Relaxed structures from a DFT study of Ir on Si's site in SiC (P63mc)

They can include metastable forms and reference structures, such as a clean host or a free molecule. Learned potentials proposed many of the starting structures, and made any amorphous part.

A periodic cell (C92IrSi91, charge -2, atomic moments summing to 1.7 μB), relaxed in r2SCAN:
184
Lattice="1.5389 7.9964 10.0772 10.7724 7.9964 0 -9.2335 10.6619 0" pbc="T T T"
Si -1.545 2.666 0.003
Si 1.542 2.668 0.005
Si -3.082 5.327 0.004
Si -0.001 5.321 0.007
Si 3.081 5.329 0.005
Si 6.157 5.332 0.006
Si -4.621 7.999 0.004
Si -1.541 7.99 0.007
Si 1.54 7.992 0.007
Si 4.62 7.999 0.004
Si 7.7 7.997 0.007
Si -6.164 10.668 0.008
Si -3.082 10.663 0.005
Si -0.001 10.659 0.003
Si 3.075 10.663 0.003
Si 6.156 10.665 0.003
Si -4.62 13.332 0.007
Si -1.539 13.327 0.003
Si 1.542 13.328 0.002
Si 4.62 13.325 0.005
Si 0.004 15.989 0.005
Si 3.076 15.993 0.006
Si 1.538 18.651 0.004
C 1.694 2.756 1.825
C 9.077 10.752 1.822
C 1.537 18.477 1.824
C 0 5.337 1.89
C 3.093 5.357 1.892
C -4.62 8.003 1.892
C -1.542 7.998 1.894
C 1.538 7.999 1.893
C 4.619 8.004 1.892
C 7.69 7.992 1.89
C -6.154 10.661 1.891
C -3.078 10.657 1.893
C -0.004 10.658 1.892
C 3.068 10.66 1.891
C 6.128 10.66 1.89
C -4.589 13.325 1.893
C -1.535 13.315 1.892
C 1.541 13.321 1.891
C 4.62 13.319 1.892
C 7.681 13.352 1.89
C -3.076 15.991 1.893
C -0.014 15.965 1.892
C 3.093 15.967 1.892
Si -1.546 4.436 2.517
Si 1.547 4.438 2.518
Si -3.086 7.113 2.521
Si -0.001 7.102 2.522
Si 3.084 7.115 2.521
Si 6.161 7.109 2.518
Si -4.626 9.778 2.521
Si -1.542 9.772 2.523
Si 1.535 9.773 2.523
Si 4.61 9.777 2.52
Si 7.696 9.78 2.515
Ir 10.77 9.773 2.508
Si -6.158 12.448 2.519
Si -3.072 12.436 2.521
Si 0.002 12.436 2.519
Si 3.078 12.437 2.518
Si 6.16 12.434 2.517
Si -4.617 15.102 2.519
Si -1.54 15.092 2.518
Si 1.539 15.104 2.517
Si 4.618 15.095 2.518
Si 0.007 17.763 2.517
Si 3.068 17.765 2.518
C 1.545 4.443 4.418
C -0.002 7.104 4.417
C 3.081 7.111 4.417
C -4.623 9.774 4.417
C -1.542 9.771 4.417
C 1.536 9.773 4.417
C 4.615 9.774 4.416
C 7.692 9.774 4.415
C -6.153 12.441 4.419
C -3.076 12.436 4.417
C 0.001 12.438 4.414
C 3.078 12.439 4.414
C 6.156 12.438 4.415
C 9.227 12.438 4.417
C -4.614 15.104 4.416
C -1.54 15.1 4.415
C 1.539 15.102 4.414
C 4.617 15.101 4.415
C 7.69 15.106 4.418
C -3.074 17.77 4.416
C 0.001 17.762 4.418
C 3.074 17.763 4.418
C 1.539 20.432 4.601
Si -0.001 5.317 5.035
Si -1.541 7.993 5.04
Si 1.538 7.992 5.04
Si 4.621 7.996 5.04
Si -3.084 10.66 5.038
Si -0.003 10.661 5.04
Si 3.078 10.661 5.04
Si 6.162 10.659 5.038
Si -4.62 13.325 5.038
Si -1.539 13.326 5.038
Si 1.539 13.329 5.039
Si 4.619 13.327 5.038
Si 7.697 13.323 5.04
Si -6.156 15.989 5.038
Si -3.077 15.993 5.039
Si 0 15.994 5.04
Si 3.076 15.995 5.04
Si 6.152 15.995 5.041
Si -1.529 18.662 5.037
Si 4.603 18.663 5.037
Si 9.242 10.655 5.053
Si 1.538 18.666 5.056
Si 3.068 21.318 5.054
C 1.538 7.99 6.926
C -3.084 10.659 6.923
C -0.004 10.66 6.925
C 3.078 10.662 6.925
C 6.156 10.662 6.927
C -4.612 13.329 6.931
C -1.539 13.33 6.923
C 1.538 13.327 6.925
C 4.615 13.332 6.924
C 7.69 13.328 6.932
C 10.769 13.32 6.925
C -6.147 15.992 6.926
C -3.074 15.994 6.93
C 0 15.988 6.933
C 3.077 15.989 6.933
C 6.152 15.994 6.931
C 9.23 15.988 6.927
C -4.614 18.658 6.927
C -1.536 18.659 6.932
C 4.613 18.659 6.931
C 1.539 18.638 6.958
C -0.015 21.33 6.956
C 3.095 21.332 6.955
Si -0.002 8.88 7.561
Si 3.078 8.883 7.562
Si 1.537 11.55 7.562
Si -1.547 11.553 7.553
Si 4.622 11.554 7.555
Si 7.692 11.551 7.572
Si -3.077 14.217 7.561
Si 0 14.213 7.562
Si 3.076 14.214 7.564
Si 6.154 14.217 7.563
Si 9.235 14.21 7.562
Si -7.694 16.868 7.554
Si -4.615 16.883 7.562
Si -1.536 16.883 7.562
Si 1.538 16.875 7.574
Si 4.612 16.884 7.562
Si 7.693 16.881 7.561
Si -3.075 19.548 7.561
Si 0.003 19.547 7.565
Si 3.073 19.548 7.565
Si 6.151 19.548 7.559
Si 1.539 22.205 7.564
Si 4.622 22.214 7.572
C 3.079 8.883 9.445
C -1.556 11.558 9.427
C 1.537 11.553 9.444
C 4.63 11.56 9.431
C 10.768 16.877 9.444
C 3.078 24.858 9.43
C -3.079 14.22 9.455
C -0.002 14.212 9.456
C 3.078 14.214 9.457
C 6.158 14.221 9.456
C 9.235 14.213 9.456
C -4.617 16.884 9.457
C -1.539 16.88 9.458
C 1.538 16.873 9.467
C 4.616 16.882 9.457
C 7.695 16.883 9.454
C -3.079 19.549 9.456
C -0.003 19.543 9.462
C 3.076 19.546 9.461
C 6.151 19.546 9.453
C -1.54 22.215 9.464
C 1.539 22.207 9.46
C 4.626 22.211 9.463

A periodic cell (C92IrSi91, atomic moments summing to 0.6 μB), relaxed in r2SCAN:
184
Lattice="1.5389 7.9964 10.0772 10.7724 7.9964 0 -9.2335 10.6619 0" pbc="T T T"
Si -0.003 5.324 0.001
Si 3.076 5.329 0.001
Si 6.153 5.33 0.003
Si -4.62 7.996 0.002
Si -1.543 7.992 0.005
Si 1.536 7.991 0.005
Si 4.613 7.996 0.001
Si -6.162 10.662 0.003
Si -3.083 10.659 0.005
Si -0.003 10.658 0.005
Si 3.073 10.659 0.004
Si -4.619 13.324 0.005
Si -1.542 13.325 0.006
Si 1.54 13.326 0.004
Si 4.617 13.326 0.005
Si 3.076 15.992 -0.001
C 9.125 10.697 1.81
C 1.514 18.546 1.815
C 1.623 2.713 1.871
C -0.001 5.325 1.893
C 3.087 5.34 1.89
C -4.622 7.995 1.89
C -1.544 7.993 1.892
C 1.536 7.992 1.893
C 4.613 7.997 1.89
C 7.682 7.989 1.885
C -6.162 10.663 1.895
C -3.083 10.658 1.893
C -0.005 10.658 1.893
C 3.07 10.659 1.891
C 6.134 10.665 1.886
C -4.604 13.325 1.893
C -1.539 13.321 1.893
C 1.538 13.322 1.892
C 4.615 13.324 1.892
C 7.681 13.333 1.884
C -3.079 15.991 1.891
C -0.008 15.973 1.887
C 3.076 15.98 1.889
Si -1.552 4.455 2.522
Si 1.551 4.462 2.542
Si -3.085 7.11 2.52
Si -0.004 7.106 2.522
Si 3.079 7.112 2.522
Si 6.149 7.104 2.521
Si -4.622 9.77 2.523
Si -1.543 9.77 2.521
Si 1.534 9.77 2.521
Si 4.606 9.772 2.521
Si 7.66 9.762 2.518
Ir 10.749 9.761 2.529
Si -6.131 12.436 2.545
Si -3.073 12.434 2.524
Si -0.001 12.435 2.522
Si 3.075 12.435 2.521
Si 6.149 12.437 2.523
Si -4.614 15.102 2.525
Si -1.545 15.095 2.522
Si 1.535 15.097 2.523
Si 4.616 15.098 2.522
Si -0.027 17.744 2.521
Si 3.082 17.752 2.528
C 1.545 4.446 4.429
C -0.004 7.103 4.415
C 3.079 7.108 4.416
C -4.623 9.772 4.416
C -1.543 9.769 4.414
C 1.536 9.771 4.414
C 4.617 9.773 4.414
C 7.699 9.772 4.413
C -6.149 12.441 4.432
C -3.076 12.437 4.417
C -0.001 12.437 4.415
C 3.076 12.437 4.415
C 6.154 12.437 4.416
C 9.229 12.435 4.415
C -4.615 15.102 4.418
C -1.539 15.105 4.415
C 1.537 15.102 4.417
C 4.613 15.102 4.415
C 7.689 15.102 4.413
C -3.078 17.769 4.416
C 0.002 17.773 4.417
C 3.074 17.768 4.42
C 1.572 20.453 4.58
Si -0.002 5.326 5.042
Si -1.544 7.992 5.036
Si 1.537 7.993 5.036
Si 4.617 7.996 5.038
Si -3.082 10.659 5.037
Si -0.003 10.659 5.036
Si 3.076 10.66 5.037
Si 6.157 10.661 5.038
Si -4.612 13.326 5.047
Si -1.538 13.328 5.037
Si 1.537 13.325 5.039
Si 4.614 13.325 5.039
Si 7.691 13.326 5.04
Si -6.151 15.994 5.044
Si -3.078 15.993 5.041
Si 0 15.993 5.042
Si 3.075 15.989 5.042
Si 6.151 15.991 5.04
Si -1.538 18.658 5.043
Si 4.614 18.659 5.048
Si 9.232 10.668 5.067
Si 1.544 18.653 5.07
Si 3.101 21.336 5.087
C 1.537 7.992 6.922
C -3.084 10.659 6.921
C -0.005 10.66 6.922
C 3.077 10.66 6.924
C 6.156 10.66 6.927
C -4.612 13.328 6.935
C -1.539 13.329 6.922
C 1.538 13.326 6.926
C 4.615 13.326 6.926
C 7.692 13.326 6.929
C 10.768 13.323 6.926
C -6.149 15.992 6.928
C -3.078 15.993 6.93
C -0.001 15.991 6.932
C 3.075 15.989 6.932
C 6.152 15.992 6.929
C 9.227 15.988 6.92
C -4.616 18.659 6.926
C -1.541 18.657 6.932
C 4.614 18.656 6.934
C 1.537 18.648 6.955
C -0.009 21.326 6.954
C 3.098 21.334 6.967
Si -0.009 8.879 7.545
Si -1.549 11.553 7.545
Si -7.695 16.87 7.548
Si 3.077 8.882 7.553
Si 1.537 11.549 7.552
Si 4.617 11.549 7.553
Si 7.688 11.552 7.571
Si -3.076 14.216 7.56
Si -0.001 14.212 7.559
Si 3.076 14.211 7.56
Si 6.153 14.215 7.559
Si 9.232 14.213 7.558
Si -4.617 16.884 7.56
Si -1.54 16.88 7.562
Si 1.538 16.874 7.572
Si 4.613 16.879 7.562
Si 7.691 16.88 7.556
Si -3.08 19.546 7.561
Si -0.004 19.544 7.57
Si 3.079 19.548 7.571
Si 6.154 19.546 7.561
Si 1.541 22.211 7.569
Si 4.628 22.217 7.578
C 3.074 8.879 9.446
C 1.532 11.549 9.445
C -1.557 11.557 9.426
C 4.619 11.55 9.445
C 10.758 16.872 9.431
C 3.077 24.859 9.43
C -3.08 14.217 9.454
C -0.002 14.212 9.455
C 3.075 14.21 9.456
C 6.154 14.215 9.454
C 9.231 14.212 9.453
C -4.618 16.883 9.456
C -1.541 16.879 9.456
C 1.536 16.874 9.463
C 4.612 16.878 9.456
C 7.69 16.88 9.451
C -3.082 19.545 9.457
C -0.004 19.543 9.463
C 3.075 19.544 9.463
C 6.149 19.546 9.455
C -1.544 22.212 9.463
C 1.536 22.208 9.461
C 4.623 22.213 9.466
Si 1.525 7.986 10.038
Si -0.016 10.654 10.034
Si 3.07 10.657 10.06
Si -1.543 13.324 10.071
Si 9.228 15.99 10.071
Si 7.69 18.659 10.071
Si 1.538 23.985 10.074

A periodic cell (C48IrSi47, net moment 1 μB), relaxed in HSE06:
96
Lattice="0 0 10.0772 9.2335 5.3309 0 0 10.6619 0" pbc="T T T"
Si 3.079 5.331 -0.001
Si 4.621 13.322 -0.001
C 7.586 8.011 1.817
C 9.194 15.885 1.815
C 1.623 2.711 1.891
C 0 5.318 1.888
C 3.082 5.339 1.886
C 6.14 5.318 1.881
C 1.532 7.981 1.879
C 4.593 7.999 1.88
C 3.07 10.662 1.887
C 6.142 10.658 1.88
C 4.628 13.32 1.885
C 7.688 13.3 1.88
Si 4.608 4.434 2.517
Si 1.551 4.462 2.54
Si 3.071 7.108 2.515
Si 6.116 7.091 2.51
Ir 9.215 7.092 2.505
Si 1.541 9.754 2.514
Si 4.606 9.768 2.515
Si 7.682 9.779 2.514
Si 3.104 12.433 2.54
Si 6.155 12.427 2.515
Si 9.226 12.427 2.515
Si 7.663 15.073 2.51
C 1.55 4.449 4.426
C 4.619 4.44 4.411
C 0.003 7.103 4.409
C 3.083 7.108 4.409
C 6.161 7.107 4.404
C 1.54 9.77 4.406
C 4.617 9.773 4.409
C 7.695 9.771 4.407
C 3.092 12.439 4.426
C 6.161 12.438 4.409
C 7.699 15.104 4.404
C 0.043 1.8 4.53
Si 0.004 5.327 5.037
Si 3.087 5.335 5.041
Si 6.16 5.33 5.029
Si 1.543 7.992 5.03
Si 4.621 7.997 5.03
Si 7.698 8.004 5.046
Si 0.01 10.656 5.045
Si 3.08 10.66 5.037
Si 6.157 10.662 5.03
Si 4.628 13.328 5.04
Si 7.7 13.325 5.03
Si 1.572 2.681 5.073
C 0.001 5.328 6.924
C 3.085 5.331 6.928
C 6.155 5.327 6.915
C 1.543 7.99 6.916
C 4.616 7.995 6.917
C 7.693 7.998 6.932
C 0.004 10.654 6.931
C 3.079 10.658 6.924
C 6.155 10.663 6.916
C 4.624 13.327 6.927
C 7.696 13.321 6.917
C 1.559 2.673 6.955
Si 7.691 6.214 7.543
Si 0.003 8.871 7.545
Si 6.149 8.889 7.545
Si 0.006 3.553 7.559
Si 3.093 3.558 7.568
Si 1.543 6.215 7.554
Si 4.621 6.22 7.552
Si 3.078 8.882 7.551
Si 1.545 11.549 7.558
Si 4.618 11.549 7.554
Si 7.696 11.546 7.552
Si 6.162 14.213 7.552
C 1.539 6.21 9.449
C 4.617 6.219 9.447
C 7.683 6.209 9.429
C 0 8.861 9.428
C 3.071 8.883 9.447
C 6.138 8.891 9.429
C 4.612 11.548 9.449
C 7.693 11.54 9.447
C 6.159 14.21 9.447
C 3.089 3.556 9.458
C 9.23 8.878 9.453
C 1.534 11.544 9.452
Si 7.674 7.986 10.032
Si 9.217 15.974 10.032
Si 1.54 2.662 10.067
Si 6.151 5.324 10.068
Si 1.535 7.987 10.067
Si 4.61 7.996 10.068
Si 3.072 10.659 10.074
Si 6.15 10.658 10.067
Si 9.232 10.653 10.075
Si 7.694 13.316 10.068

A periodic cell (C48IrSi47, charge -1, net moment 2 μB), relaxed in HSE06:
96
Lattice="0 0 10.0772 9.2335 5.3309 0 0 10.6619 0" pbc="T T T"
Si 1.543 2.671 0
Si 4.617 2.668 0.001
Si 3.081 5.331 0.003
Si 6.158 5.331 0.001
Si 1.534 7.996 -0.001
Si 4.619 8 0.003
Si 3.072 10.662 0.001
Si 9.231 10.658 0.001
Si 7.699 13.326 0.005
C 1.67 2.749 1.841
C 7.586 8.024 1.825
C 9.196 15.88 1.833
C 0.001 5.33 1.889
C 6.144 5.322 1.887
C 3.086 5.355 1.89
C 1.533 7.99 1.888
C 4.598 7.997 1.89
C 3.074 10.665 1.89
C 6.146 10.66 1.887
C 4.638 13.323 1.888
C 7.682 13.308 1.892
Ir 0.008 1.781 2.498
Si 3.092 1.789 2.522
Si 4.609 4.439 2.515
Si 1.555 4.453 2.522
Si 3.072 7.117 2.515
Si 6.145 7.1 2.518
Si 1.531 9.768 2.518
Si 4.608 9.768 2.514
Si 7.687 9.77 2.514
Si 6.156 12.428 2.515
Si 9.224 12.437 2.515
Si 7.681 15.094 2.523
C 3.082 1.78 4.417
C 1.543 4.446 4.418
C 4.615 4.441 4.412
C 3.075 7.109 4.411
C 6.152 7.107 4.414
C 1.534 9.774 4.413
C 4.614 9.772 4.411
C 7.693 9.766 4.41
C 6.154 12.434 4.411
C 9.232 12.437 4.412
C 7.693 15.099 4.418
C 0.011 1.778 4.569
Si 0 5.326 5.032
Si 3.079 5.332 5.038
Si 6.158 5.331 5.033
Si 1.538 7.998 5.033
Si 4.616 7.995 5.033
Si 3.075 10.665 5.032
Si 6.157 10.658 5.031
Si 4.618 13.327 5.037
Si 7.693 13.324 5.035
Si 1.542 2.667 5.06
Si 9.229 5.338 5.055
Si 7.702 7.985 5.051
C 0 5.331 6.921
C 3.081 5.336 6.925
C 6.156 5.33 6.922
C 1.542 7.993 6.921
C 4.614 7.995 6.921
C 7.682 8.005 6.943
C 0.003 10.643 6.947
C 3.078 10.661 6.922
C 6.155 10.665 6.919
C 4.623 13.326 6.924
C 7.694 13.324 6.923
C 1.559 2.677 6.95
Si 1.542 0.891 7.562
Si 0.004 3.554 7.559
Si 3.094 3.562 7.565
Si 1.54 6.218 7.557
Si 4.62 6.221 7.558
Si 7.696 6.218 7.554
Si 0.003 8.872 7.561
Si 3.079 8.886 7.557
Si 6.147 8.891 7.557
Si 7.695 11.549 7.557
Si 4.617 11.55 7.557
Si 6.16 14.215 7.559
C 0.003 3.562 9.447
C 3.097 3.565 9.44
C 7.688 6.215 9.44
C 0.002 8.87 9.439
C 6.143 8.893 9.435
C 1.541 6.218 9.453
C 4.619 6.224 9.453
C 3.076 8.883 9.452
C 7.691 11.549 9.452
C 1.544 11.551 9.451
C 4.616 11.552 9.453
C 6.161 14.214 9.454
Si 9.228 5.331 10.064
Si 7.693 7.993 10.058
Si 6.152 10.657 10.075

A periodic cell (C48IrSi47, charge -2, net moment 3 μB), relaxed in HSE06:
96
Lattice="0 0 10.0772 9.2335 5.3309 0 0 10.6619 0" pbc="T T T"
Si 1.543 2.667 0.005
Si 4.617 2.671 0.009
Si -0.001 5.324 0.004
Si 3.083 5.328 0.009
Si 6.162 5.335 0.005
Si 1.535 7.993 0.009
Si 4.619 8.002 0.008
Si 7.69 7.999 0.003
Si -0.001 10.656 0.004
Si 3.071 10.665 0.004
Si 6.151 10.66 0.009
Si 7.7 13.326 0.008
C 1.681 2.747 1.827
C 7.551 8.077 1.824
C 9.231 15.829 1.825
C 3.088 5.349 1.894
C 6.152 5.329 1.888
C 1.549 7.974 1.894
C 4.593 7.999 1.893
C 3.08 10.659 1.887
C 6.141 10.681 1.894
C 9.232 10.665 1.886
C 4.639 13.327 1.894
C 7.685 13.306 1.893
Ir -0.001 1.778 2.508
Si 3.072 1.785 2.511
Si 1.542 4.432 2.511
Si 4.614 4.441 2.512
Si 3.076 7.108 2.513
Si 6.16 7.117 2.511
Si 1.526 9.772 2.511
Si 4.613 9.774 2.511
Si 7.687 9.762 2.511
Si 6.155 12.438 2.513
Si 9.232 12.436 2.511
Si 7.705 15.104 2.511
C 3.078 1.779 4.413
C 1.541 4.441 4.413
C 4.615 4.441 4.413
C 0 7.107 4.411
C 3.079 7.105 4.412
C 6.152 7.111 4.413
C 1.538 9.766 4.414
C 4.616 9.774 4.412
C 7.689 9.776 4.414
C 6.154 12.44 4.412
C 7.695 15.099 4.414
C 9.231 7.106 4.584
Si 0.001 0.011 5.046
Si 1.527 2.658 5.049
Si 4.613 2.663 5.033
Si 0 5.324 5.027
Si 3.074 5.328 5.033
Si 6.162 5.334 5.026
Si 1.541 7.995 5.032
Si 4.618 7.996 5.031
Si 7.705 7.991 5.046
Si 3.072 10.664 5.027
Si 6.156 10.663 5.032
Si 7.695 13.328 5.03
C 1.557 2.675 6.948
C 4.622 2.668 6.923
C 3.083 5.334 6.923
C 6.158 5.332 6.92
C 1.542 7.988 6.922
C 4.612 7.997 6.921
C 7.674 8.009 6.945
C 0.001 10.637 6.945
C 3.076 10.66 6.92
C 6.15 10.668 6.922
C 9.231 10.661 6.92
C 7.693 13.323 6.921
Si 1.537 0.888 7.561
Si 0 3.552 7.56
Si 3.089 3.56 7.565
Si 6.16 3.556 7.558
Si 1.54 6.213 7.557
Si 4.621 6.222 7.559
Si 7.7 6.222 7.559
Si 0.002 8.87 7.563
Si 3.076 8.884 7.558
Si 6.144 8.894 7.563
Si 7.694 11.548 7.558
Si 4.612 11.554 7.558
C 0.001 3.56 9.446
C 3.098 3.565 9.438
C 7.691 6.217 9.445
C 0.003 8.863 9.435
C 6.138 8.898 9.435
C 1.545 11.547 9.446
C 1.544 6.215 9.452
C 4.62 6.225 9.453
C 3.075 8.883 9.453
C 7.691 11.549 9.453
C 4.616 11.556 9.452
C 6.162 14.215 9.453

A periodic cell (C48IrSi47, charge +3, net moment 2 μB), relaxed in HSE06:
96
Lattice="0 0 10.0772 9.2335 5.3309 0 0 10.6619 0" pbc="T T T"
C 1.582 2.69 1.881
C 4.618 2.668 1.882
C 3.082 5.332 1.883
C 6.151 5.328 1.892
C 1.533 7.996 1.881
C 4.61 7.996 1.883
C 7.646 8.006 1.861
C 3.083 10.652 1.884
C 6.152 10.659 1.881
C 9.228 10.67 1.884
C 7.691 13.321 1.883
C 9.217 15.948 1.861
Ir 0.004 1.78 2.504
Si 4.61 4.439 2.528
Si 1.539 4.505 2.535
Si 3.078 7.111 2.524
Si 6.104 7.084 2.545
Si 1.583 9.744 2.533
Si 4.623 9.766 2.523
Si 7.691 9.826 2.533
Si 3.133 12.406 2.535
Si 6.158 12.436 2.524
Si 9.231 12.448 2.523
Si 7.648 15.071 2.545
C 1.535 4.448 4.414
C 4.614 4.441 4.415
C 7.691 4.44 4.423
C 3.078 7.106 4.41
C 6.152 7.106 4.423
C 1.545 9.766 4.412
C 4.617 9.771 4.412
C 7.69 9.782 4.412
C 3.081 12.432 4.413
C 6.153 12.44 4.41
C 9.231 12.441 4.412
C 9.231 7.106 4.451
Si 4.622 2.668 5.044
Si 3.082 5.335 5.044
Si 1.537 7.982 5.043
Si 4.602 7.999 5.046
Si 3.082 10.655 5.048
Si 6.142 10.668 5.043
Si 9.229 10.669 5.048
Si 7.689 13.314 5.046
Si 1.589 2.695 5.056
Si 6.146 5.325 5.055
Si 7.648 8.03 5.058
Si 0.005 10.605 5.058
C 1.538 2.664 6.925
C 4.617 2.665 6.926
C -0.001 5.337 6.926
C 3.079 5.331 6.925
C 6.155 5.33 6.931
C 1.542 7.995 6.924
C 4.618 7.994 6.926
C 7.697 7.998 6.929
C 0.004 10.662 6.928
C 3.083 10.657 6.926
C 6.156 10.664 6.925
C 7.694 13.328 6.926
Si -0.001 3.563 7.549
Si 1.546 11.545 7.549
Si 3.086 3.559 7.555
Si 1.538 6.217 7.561
Si 4.613 6.217 7.564
Si 7.687 6.214 7.551
Si 3.075 8.882 7.562
Si 6.143 8.889 7.554
Si 7.69 11.549 7.562
Si 4.614 11.551 7.561
Si 6.152 14.213 7.564
Si 9.231 14.202 7.554
C 0.005 3.562 9.444
C 7.694 6.219 9.445
C 0.001 8.876 9.449
C 1.549 11.55 9.444
C 3.085 3.558 9.455
C 6.157 3.555 9.454
C 1.54 6.22 9.451
C 4.619 6.219 9.454
C 3.08 8.883 9.451
C 6.149 8.89 9.45
C 4.617 11.55 9.451
C 7.694 11.552 9.451
Si 1.546 2.669 10.013
Si 7.695 8.003 10.009
Si 0.006 10.657 10.009
Si 0.002 5.343 10.071
Si 3.081 5.34 10.072
Si 6.153 5.329 10.075
Si 1.546 7.995 10.069
Si 4.615 7.994 10.072
Si 3.09 10.657 10.071
Si 6.159 10.669 10.07
Si 4.626 13.325 10.072
Si 7.692 13.326 10.072

A periodic cell (C48IrSi47, charge -3, net moment 2 μB), relaxed in HSE06:
96
Lattice="0 0 10.0772 9.2335 5.3309 0 0 10.6619 0" pbc="T T T"
Si 1.513 2.651 0.037
Si 4.612 2.672 0.01
Si 0 5.317 0.005
Si 3.081 5.323 0.01
Si 6.164 5.336 0.002
Si 9.229 5.359 0.024
Si 1.53 7.998 0.007
Si 4.623 8.005 0.008
Si 7.716 7.979 0.022
Si 3.067 10.669 0.005
Si 6.154 10.652 0.007
Si 7.705 13.329 0.008
C 1.689 2.752 1.835
C 7.534 8.079 1.809
C 9.226 15.812 1.812
C 6.149 5.327 1.886
C 3.086 5.352 1.894
C 1.546 7.974 1.893
C 4.589 8 1.894
C 3.078 10.661 1.889
C 6.14 10.678 1.893
C 9.232 10.663 1.888
C 4.64 13.325 1.894
C 7.683 13.302 1.894
Si 3.064 1.79 2.517
Si 1.542 4.423 2.517
Si 4.611 4.44 2.507
Si 3.074 7.11 2.51
Si 6.165 7.119 2.506
Ir 9.22 7.101 2.487
Si 7.688 9.75 2.508
Si 1.516 9.778 2.51
Si 4.612 9.774 2.51
Si 6.154 12.434 2.51
Si 9.231 12.435 2.51
Si 7.709 15.106 2.507
C 3.083 1.78 4.419
C 1.544 4.445 4.419
C 4.616 4.441 4.409
C 0 7.106 4.413
C 3.078 7.109 4.411
C 6.153 7.11 4.41
C 1.538 9.77 4.412
C 4.616 9.774 4.412
C 7.69 9.774 4.411
C 6.158 12.44 4.411
C 7.696 15.102 4.411
C 0.011 1.782 4.614
Si 0.004 0.026 5.042
Si -0.001 5.321 5.026
Si 3.077 5.33 5.032
Si 6.165 5.336 5.023
Si 1.54 8.001 5.029
Si 4.621 7.994 5.03
Si 7.72 7.985 5.039
Si 3.07 10.666 5.027
Si 6.159 10.661 5.029
Si 4.616 13.326 5.033
Si 7.696 13.333 5.03
Si 1.524 2.656 5.051
C -0.001 5.328 6.919
C 3.081 5.334 6.923
C 6.154 5.331 6.916
C 1.541 7.988 6.92
C 4.609 7.998 6.92
C 7.67 8.011 6.941
C 0.002 10.635 6.943
C 3.078 10.662 6.92
C 6.151 10.667 6.919
C 4.625 13.329 6.923
C 7.694 13.321 6.921
C 1.567 2.681 6.951
Si 1.536 0.891 7.563
Si 0.001 3.547 7.561
Si 3.092 3.56 7.576
Si 6.162 3.557 7.559
Si 1.54 6.214 7.56
Si 4.62 6.222 7.559
Si 7.699 6.222 7.556
Si 0.002 8.873 7.568
Si 3.073 8.887 7.559
Si 6.145 8.892 7.567
Si 7.695 11.546 7.558
Si 4.615 11.554 7.56
C 0.001 3.564 9.44
C 3.095 3.563 9.442
C 7.683 6.212 9.431
C 0.003 8.866 9.431
C 6.14 8.896 9.43
C 1.548 11.546 9.442
C 1.543 6.216 9.454
C 4.619 6.226 9.453
C 3.075 8.885 9.453
C 7.694 11.548 9.452
C 4.617 11.555 9.454
C 6.163 14.214 9.453

A periodic cell (C48IrSi47, charge +2, net moment 1 μB), relaxed in HSE06:
96
Lattice="0 0 10.0772 9.2335 5.3309 0 0 10.6619 0" pbc="T T T"
C 1.572 2.689 1.84
C 4.614 2.671 1.874
C 0.003 5.334 1.88
C 3.082 5.329 1.875
C 6.152 5.329 1.878
C 1.542 7.986 1.875
C 4.61 8.003 1.874
C 7.644 8.044 1.864
C 0.014 10.594 1.869
C 3.083 10.663 1.879
C 6.148 10.67 1.874
C 7.696 13.316 1.875
Si 4.611 4.44 2.518
Si 1.545 4.491 2.534
Si 0.003 7.112 2.519
Si 3.081 7.106 2.517
Si 6.109 7.088 2.523
Ir 9.227 7.104 2.498
Si 1.589 9.739 2.53
Si 4.623 9.774 2.518
Si 7.688 9.832 2.531
Si 3.121 12.42 2.532
Si 6.154 12.441 2.517
Si 7.653 15.074 2.524
C 1.54 4.445 4.412
C 4.613 4.441 4.406
C 7.687 4.438 4.406
C 0.001 7.109 4.409
C 3.077 7.108 4.404
C 6.147 7.103 4.405
C 1.543 9.773 4.412
C 4.618 9.773 4.407
C 7.696 9.776 4.413
C 3.082 12.438 4.411
C 6.155 12.438 4.404
C 0 1.777 4.455
Si 0.002 5.337 5.044
Si 3.083 5.336 5.039
Si 6.145 5.325 5.042
Si 1.538 7.989 5.039
Si 4.606 8.001 5.036
Si 3.085 10.66 5.043
Si 6.149 10.665 5.039
Si 4.624 13.33 5.038
Si 7.692 13.315 5.037
Si 1.577 2.686 5.053
Si 7.644 8.014 5.053
Si 9.225 15.938 5.053
C 0 0.003 6.925
C 1.541 2.666 6.927
C 0.002 5.334 6.924
C 3.078 5.334 6.92
C 6.153 5.329 6.921
C 1.541 7.998 6.922
C 4.618 7.996 6.919
C 7.697 7.994 6.925
C 3.082 10.662 6.923
C 6.158 10.664 6.922
C 4.619 13.326 6.92
C 7.695 13.328 6.92
Si 0.002 3.561 7.544
Si 3.09 3.56 7.544
Si 7.685 6.213 7.546
Si 0 8.875 7.547
Si 6.147 8.89 7.545
Si 1.547 11.548 7.544
Si 1.542 6.22 7.553
Si 4.615 6.22 7.55
Si 3.079 8.885 7.552
Si 4.619 11.552 7.552
Si 7.696 11.55 7.552
Si 6.156 14.214 7.551
C 3.089 3.561 9.439
C 1.539 6.219 9.445
C 4.617 6.221 9.445
C 7.69 6.216 9.443
C 0.001 8.876 9.447
C 3.078 8.887 9.445
C 6.148 8.89 9.445
C 9.232 8.889 9.441
C 1.542 11.546 9.441
C 7.696 11.549 9.445
C 4.617 11.551 9.445
C 6.157 14.214 9.445
Si 1.548 2.67 10.003
Si 7.688 7.997 10.011
Si 9.232 15.988 10.013
Si 0.001 5.338 10.064
Si 3.078 5.335 10.061
Si 6.146 5.325 10.062
Si 1.546 7.993 10.063
Si 4.61 7.995 10.061
Si 3.085 10.659 10.063
Si 6.156 10.669 10.062
Si 4.62 13.325 10.061
Si 7.689 13.321 10.062
